Relaxed surfaces of SnMn4Te2 (I4/mmm)

Miller indices refer to the conventional cell with roughly a = 4.5 Å, c = 18.3 Å. A slab's termination, or an adsorbate's site, needn't be the most stable one. Unless it was free, the lattice is the bulk crystal's, which may come from another functional.

A (001) slab (8 Mn, 2 Sn and 4 Te atoms), relaxed in r2SCAN+rVV10:
14
Lattice="4.4149 0 0 0 4.4149 0 0 0 29.9721" pbc="T T F"
Te 2.207 2.207 7.13
Mn 2.207 0 8.737
Mn 0 2.207 8.737
Sn 0 0 10.374
Mn 2.207 0 12.009
Mn 0 2.207 12.009
Te 2.207 2.207 13.612
Te 0 0 16.36
Mn 2.207 0 17.963
Mn 0 2.207 17.963
Sn 2.207 2.207 19.598
Mn 2.207 0 21.235
Mn 0 2.207 21.235
Te 0 0 22.842

A (103) slab (24 Mn, 6 Sn and 12 Te atoms), relaxed in r2SCAN+rVV10 with the first 20 atoms held:
42
Lattice="4.4149 0 0 0 22.6977 0 0 0 25.2294" pbc="T T F"
Te 0 10.007 10.725
Te 2.207 21.356 10.725
Sn 0 2.576 10.822
Sn 2.207 13.925 10.822
Te 2.207 6.494 10.919
Te 0 17.843 10.919
Mn 2.207 11.31 11.661
Mn 0 22.659 11.661
Mn 2.207 3.903 11.775
Mn 0 15.252 11.775
Mn 0 10.022 13.454
Mn 2.207 21.371 13.454
Mn 0 2.615 13.568
Mn 2.207 13.964 13.568
Te 0 7.431 14.311
Te 2.207 18.78 14.311
Sn 0 0 14.407
Sn 2.207 11.349 14.407
Te 2.207 3.918 14.504
Te 0 15.266 14.504
Te 0 13.37 7.06
Te 2.207 2.122 7.18
Sn 0 5.735 7.15
Mn 0 3.181 8.148
Mn 2.207 14.28 8.116
Mn 2.207 4.91 8.481
Mn 0 15.385 9.277
Mn 0 12.594 9.738
Mn 2.207 1.286 9.795
Mn 2.207 16.664 9.832
Mn 0 5.195 10.088
Mn 2.207 8.73 15.141
Mn 0 12.639 15.434
Mn 0 19.959 15.397
Mn 2.207 1.331 15.491
Mn 2.207 21.238 15.952
Mn 0 9.015 16.749
Mn 2.207 10.744 17.081
Mn 0 22.343 17.113
Te 0 11.803 18.05
Sn 2.207 8.19 18.079
Te 2.207 0.555 18.17

A (211) slab (48 Mn, 12 Sn and 24 Te atoms), relaxed in r2SCAN+rVV10 with the first 32 atoms held:
84
Lattice="9.872 0 0 -3.9488 18.5382 0 0 0 25.711" pbc="T T F"
Mn 0 2.15 10.718
Mn 2.962 11.419 10.718
Mn 2.962 8.17 11.066
Mn 5.923 17.439 11.066
Te 7.898 6.575 11.237
Te 0.987 15.844 11.237
Mn 2.962 2.255 11.7
Mn 5.923 11.524 11.7
Sn 7.898 0.631 11.874
Sn 0.987 9.9 11.874
Mn 5.923 8.275 12.048
Mn -0.987 17.545 12.048
Te 0.987 3.955 12.511
Te 3.949 13.225 12.511
Mn 5.923 2.36 12.681
Mn -0.987 11.63 12.681
Mn -0.987 8.381 13.029
Mn 1.974 17.65 13.029
Te 3.949 6.786 13.2
Te -2.962 16.055 13.2
Mn 8.885 2.466 13.663
Mn 1.974 11.735 13.663
Sn 3.949 0.841 13.837
Sn 6.91 10.11 13.837
Mn 1.974 8.486 14.011
Mn 4.936 17.755 14.011
Te 6.91 4.166 14.474
Te 0 13.435 14.474
Mn 1.974 2.571 14.645
Mn 4.936 11.84 14.645
Mn 4.936 8.591 14.993
Mn -1.974 17.86 14.993
Te 5.622 7.722 6.478
Te -1.289 16.992 6.478
Mn 1.264 0.647 7.346
Mn 4.225 9.916 7.346
Sn 5.98 0.274 7.727
Sn -0.931 9.543 7.727
Te 9.289 2.613 8.08
Te 2.379 11.882 8.08
Mn 1.787 9.179 8.447
Mn 4.748 18.448 8.447
Mn 4.166 7.513 8.611
Mn -2.745 16.782 8.611
Mn 6.985 8.023 8.829
Mn 0.074 17.292 8.828
Te 1.779 6.541 9.156
Te 4.741 15.81 9.156
Mn 7.057 1.983 9.525
Mn 0.146 11.252 9.525
Sn 2.053 0.447 9.964
Sn 5.014 9.716 9.963
Mn -0.183 8.152 10.083
Mn 2.779 17.421 10.083
Mn 4.816 0.807 10.4
Mn -2.094 10.076 10.4
Te 5.046 3.595 10.467
Te -1.864 12.864 10.467
Te -0.11 7.146 15.244
Te 2.851 16.415 15.244
Mn 7.03 0.665 15.311
Mn 0.12 9.934 15.311
Mn 5.119 2.589 15.628
Mn -1.791 11.858 15.628
Sn -0.078 1.025 15.748
Sn 2.883 10.294 15.747
Mn 7.751 8.758 16.186
Mn 0.841 18.027 16.186
Te 3.157 4.2 16.555
Te 6.119 13.469 16.555
Mn 7.823 2.718 16.882
Mn 0.913 11.987 16.882
Mn 0.77 3.228 17.1
Mn 3.732 12.498 17.1
Mn 3.149 1.562 17.264
Mn 6.111 10.831 17.264
Te 5.519 8.128 17.631
Te -1.392 17.397 17.631
Sn 5.867 1.198 17.984
Sn -1.044 10.467 17.984
Mn 0.711 0.825 18.365
Mn 3.672 10.094 18.365
Te 9.186 3.019 19.233
Te 2.276 12.288 19.233

A (101) slab (24 Mn, 6 Sn and 12 Te atoms, net moment 0.2 μB), relaxed in r2SCAN+rVV10 with the first 16 atoms held:
42
Lattice="4.4149 0 0 0 18.9541 0 0 0 27.1603" pbc="T T F"
Mn 0 5.832 11.433
Mn 2.207 15.309 11.433
Sn 2.207 7.42 11.814
Sn 0 16.897 11.814
Mn 0 9.009 12.195
Mn 2.207 18.486 12.195
Te 0 3.757 13.207
Te 2.207 13.234 13.207
Mn 2.207 5.317 13.58
Mn 0 14.794 13.58
Mn 2.207 8.495 14.341
Mn 0 17.972 14.341
Te 2.207 0.578 14.715
Te 0 10.055 14.715
Mn 0 4.803 15.727
Mn 2.207 14.28 15.727
Sn 0 17.81 7.076
Sn 2.207 8.542 7.235
Mn 0 7.076 7.567
Mn 0 9.735 8.163
Mn 2.207 17.726 8.651
Te 2.207 14.647 8.808
Te 0 4.786 8.93
Mn 2.207 6.442 9.221
Mn 0 16.049 9.188
Mn 0 18.789 9.864
Mn 2.207 9.487 9.957
Te 2.207 1.32 10.177
Te 0 11.101 10.447
Mn 2.207 3.155 16.026
Sn 0 15.912 16.123
Sn 2.207 6.312 16.19
Mn 0 7.826 16.352
Mn 2.207 17.595 16.579
Mn 2.207 9.174 17.306
Te 0 2.837 17.496
Te 2.207 12.738 18.015
Mn 2.207 15.538 18.25
Mn 0 14.216 18.454
Te 0 9.038 18.749
Mn 0 16.99 18.673
Te 2.207 18.199 19.251

A (316) slab (72 Mn, 18 Sn and 36 Te atoms), relaxed in r2SCAN+rVV10 with the first 42 atoms held:
126
Lattice="13.9611 0 0 2.7922 20.2468 0 0 0 24.5853" pbc="T T F"
Mn 2.094 1.199 10.981
Mn 9.075 1.199 10.981
Te 6.981 2.948 10.953
Sn 12.565 9.546 11.022
Mn 3.49 11.322 10.981
Mn 10.471 11.322 10.981
Te 15.357 13.071 10.953
Sn 6.981 19.669 11.022
Te 9.773 6.02 11.09
Mn 7.679 7.77 11.062
Mn 14.659 7.77 11.062
Te 4.188 16.144 11.09
Mn 9.075 17.893 11.062
Mn 16.055 17.893 11.062
Te 2.792 3.525 12.224
Te 11.169 13.649 12.224
Sn 0 0 12.293
Mn 4.886 1.776 12.252
Mn 11.867 1.776 12.252
Mn 3.49 8.347 12.333
Mn 10.471 8.347 12.333
Sn 8.377 10.123 12.293
Mn 6.282 11.9 12.252
Mn 13.263 11.9 12.252
Mn 4.886 18.471 12.333
Mn 11.867 18.471 12.333
Te 5.584 6.598 12.361
Te 13.961 16.721 12.361
Mn 0.698 2.354 13.523
Mn 7.679 2.354 13.523
Te 12.565 4.103 13.495
Mn 2.094 12.477 13.523
Mn 9.075 12.477 13.523
Te 6.981 14.226 13.495
Sn 9.773 0.578 13.564
Te 1.396 7.176 13.632
Mn 6.282 8.925 13.604
Mn 13.263 8.925 13.604
Sn 4.188 10.701 13.564
Te 9.773 17.299 13.632
Mn 7.679 19.048 13.604
Mn 14.659 19.048 13.604
Te 5.65 0.734 7.034
Sn 11.064 7.873 7.03
Te 14.027 10.857 7.034
Sn 5.48 17.997 7.03
Te 8.485 4.367 7.248
Te 2.9 14.49 7.248
Mn 2.186 9.367 7.282
Mn 10.562 19.49 7.282
Mn 6.489 5.882 7.762
Mn 14.866 16.005 7.762
Mn 13.702 8.097 7.959
Mn 8.117 18.221 7.959
Mn 2.239 6.781 8.167
Mn 10.616 16.904 8.167
Te 4.098 4.919 8.436
Sn 6.954 8.51 8.398
Mn 11.818 10.115 8.391
Te 12.475 15.043 8.436
Sn 15.33 18.633 8.398
Mn 6.234 20.239 8.391
Te 1.44 1.736 8.459
Mn 9.115 6.571 8.461
Te 9.817 11.86 8.459
Mn 3.531 16.694 8.461
Te 13.945 5.763 9.339
Mn 9.614 9.048 9.313
Te 8.361 15.887 9.339
Mn 4.029 19.171 9.313
Mn 13.244 0.67 9.633
Mn 7.66 10.794 9.633
Mn 6.316 0.612 9.701
Mn 11.702 7.256 9.73
Mn 14.693 10.735 9.701
Mn 6.118 17.379 9.73
Te 11.166 2.333 9.757
Mn 4.921 7.078 9.778
Sn 2.899 8.968 9.771
Te 5.581 12.457 9.757
Mn 13.297 17.202 9.778
Sn 11.275 19.091 9.771
Mn 5.545 9.611 10.654
Mn 13.922 19.734 10.654
Mn 2.832 0.513 13.931
Mn 11.208 10.636 13.931
Sn 5.478 1.156 14.815
Mn 3.456 3.045 14.808
Te 11.172 7.79 14.828
Sn 13.854 11.279 14.815
Mn 11.833 13.169 14.808
Te 5.587 17.914 14.828
Mn 10.635 2.868 14.856
Mn 2.06 9.512 14.884
Mn 5.051 12.991 14.856
Mn 10.437 19.635 14.884
Mn 9.093 9.453 14.953
Mn 3.509 19.576 14.953
Te 8.393 4.36 15.246
Te 2.808 14.483 15.246
Mn 12.724 1.075 15.272
Mn 7.139 11.199 15.272
Mn 13.222 3.553 16.124
Te 4.278 5.204 16.149
Te 6.936 8.387 16.126
Mn 7.638 13.676 16.124
Te 12.655 15.327 16.149
Te 15.313 18.511 16.126
Mn 10.519 0.008 16.194
Sn 1.423 1.614 16.187
Mn 4.935 10.132 16.194
Sn 9.8 11.737 16.187
Mn 6.137 3.343 16.418
Mn 14.514 13.466 16.418
Mn 8.636 2.026 16.627
Mn 3.051 12.15 16.627
Mn 1.888 4.241 16.823
Mn 10.264 14.365 16.823
Mn 6.191 0.756 17.303
Te 13.853 5.757 17.338
Mn 14.568 10.88 17.303
Te 8.269 15.88 17.338
Sn 11.274 2.25 17.556
Te 2.727 9.39 17.551
Sn 5.689 12.373 17.556
Te 11.103 19.513 17.551
